Relaxed structures from a DFT study of the aqueous cleavage of the Si-O bond of SiF2-O in the ring SiF2O(SiH2O) (a cluster model of strained SiO2) by F⁻; 3 further explicit waters

They can include metastable forms and fragments. Learned potentials proposed many of the starting structures.

The reactants' complex (3 F, 8 H, 5 O and 2 Si atoms, charge -1, singlet), relaxed in B3LYP-D4 in a continuum of water:
18
pbc="F F F"
F -0.359 -2.591 0.135
Si 0.902 -1.927 0.813
F 1.707 -3.128 1.454
O 0.593 -0.689 1.849
Si 1.551 0.377 0.912
O 1.804 -0.944 -0.147
F -1.474 0.315 -0.945
O 0.208 -0.541 -2.727
O -1.31 2.89 -1.176
O -2.352 -0.004 1.476
H 0.796 1.48 0.316
H 2.784 0.762 1.61
H 1.002 -0.728 -2.202
H -0.452 -0.223 -2.049
H -0.474 3.14 -0.756
H -1.354 1.896 -1.077
H -1.543 -0.193 1.977
H -2.028 0.107 0.539

The products' complex (3 F, 8 H, 5 O and 2 Si atoms, charge -1, singlet), relaxed in B3LYP-D4 in a continuum of water:
18
pbc="F F F"
F -1.407 -0.332 0.124
Si -0.69 -1.526 -0.861
F -2.107 -2.36 -0.825
O 0.444 -1.896 0.294
Si 0.858 -1.339 1.781
O 1.571 0.137 1.745
F -0.055 -2.714 -1.911
O -0.382 2.315 -1.443
O 0.258 2.404 1.201
O -0.427 -0.339 -2.018
H 1.887 -2.262 2.304
H -0.332 -1.327 2.664
H -0.585 2.465 1.675
H 0.011 2.396 0.239
H 1.037 0.957 1.548
H 0.003 -0.655 -2.825
H 0.299 2.719 -2.002
H -0.384 1.356 -1.689

An intermediate (3 F, 8 H, 5 O and 2 Si atoms, charge -1, singlet), relaxed in B3LYP-D4 in a continuum of water:
18
pbc="F F F"
F 2.593 -1.155 0.912
Si 1.489 0.069 0.572
F 1.739 -0.088 -1.084
O 0.966 0.256 2.274
Si -0.33 -0.744 2.11
O 0.047 -1.004 0.519
F 2.644 1.282 0.718
O -1.459 -1.482 -1.604
O 0.26 1.558 0.104
O -1.2 1.173 -2.044
H -1.645 -0.089 2.309
H -0.271 -1.968 2.946
H -0.958 -2.035 -2.223
H -0.871 -1.38 -0.803
H -0.301 1.428 -0.727
H 0.74 2.393 -0.013
H -1.372 0.195 -1.991
H -2.071 1.592 -1.974

An intermediate (3 F, 8 H, 5 O and 2 Si atoms, charge -1, singlet), relaxed in B3LYP-D4 in a continuum of water:
18
pbc="F F F"
F -1.266 1.949 3.249
Si -0.798 1.004 1.956
F 0.763 1.033 2.421
O -1.87 -0.239 2.395
Si -1.492 -1.277 1.139
O -0.41 -0.155 0.589
F -1.164 2.183 0.892
O -0.361 0.742 -1.995
O 2.248 -0.866 0.032
O 2.046 -0.318 -2.75
H -0.884 -2.542 1.598
H -2.631 -1.526 0.232
H 2.608 0.415 -3.042
H -1.149 0.384 -2.431
H -0.421 0.43 -1.058
H 1.335 -0.603 0.277
H 1.163 0.093 -2.572
H 2.284 -0.705 -0.935

An intermediate (3 F, 8 H, 5 O and 2 Si atoms, charge -1, singlet), relaxed in B3LYP-D4 in a continuum of water:
18
pbc="F F F"
F -0.476 2.53 -0.947
Si -0.613 1.158 -0.015
F -2.229 1.078 -0.223
O -0.014 1.919 1.373
Si -0.133 0.665 2.465
O -0.762 -0.285 1.276
F -1.324 -2.563 0.99
O 1.328 1.109 -3.443
O 0.293 0.249 -1.038
O 0.784 -2.399 -0.746
H 1.181 0.223 2.976
H -1.06 0.96 3.577
H 1.022 2.02 -3.565
H 0.946 0.833 -2.577
H 0.472 -0.708 -0.847
H -1.099 -1.541 1.142
H 0.073 -2.665 -0.125
H 1.611 -2.585 -0.273

A reactant or product on its own (2 F, 2 H, 2 O and 2 Si atoms, singlet), relaxed in B3LYP-D4 in a continuum of water:
8
pbc="F F F"
F 1.826 1.607 -0.235
Si 0.409 0.951 -0.48
F -0.317 1.888 -1.526
O -0.45 0.629 0.884
Si -0.45 -1.043 0.526
O 0.441 -0.643 -0.879
H 0.331 -1.83 1.488
H -1.79 -1.56 0.222

A reactant or product on its own (3 F, 3 H, 2 O and 2 Si atoms, singlet), relaxed in B3LYP-D4 in a continuum of water:
10
pbc="F F F"
O 1.498 0.63 -1.51
Si 1.255 -0.617 -0.473
O -0.141 -0.381 0.392
Si -1.556 0.197 0.775
F -1.885 -0.063 2.302
F -2.725 -0.468 -0.064
F -1.655 1.761 0.537
H 1.801 1.489 -1.175
H 2.337 -0.731 0.521
H 1.07 -1.816 -1.304
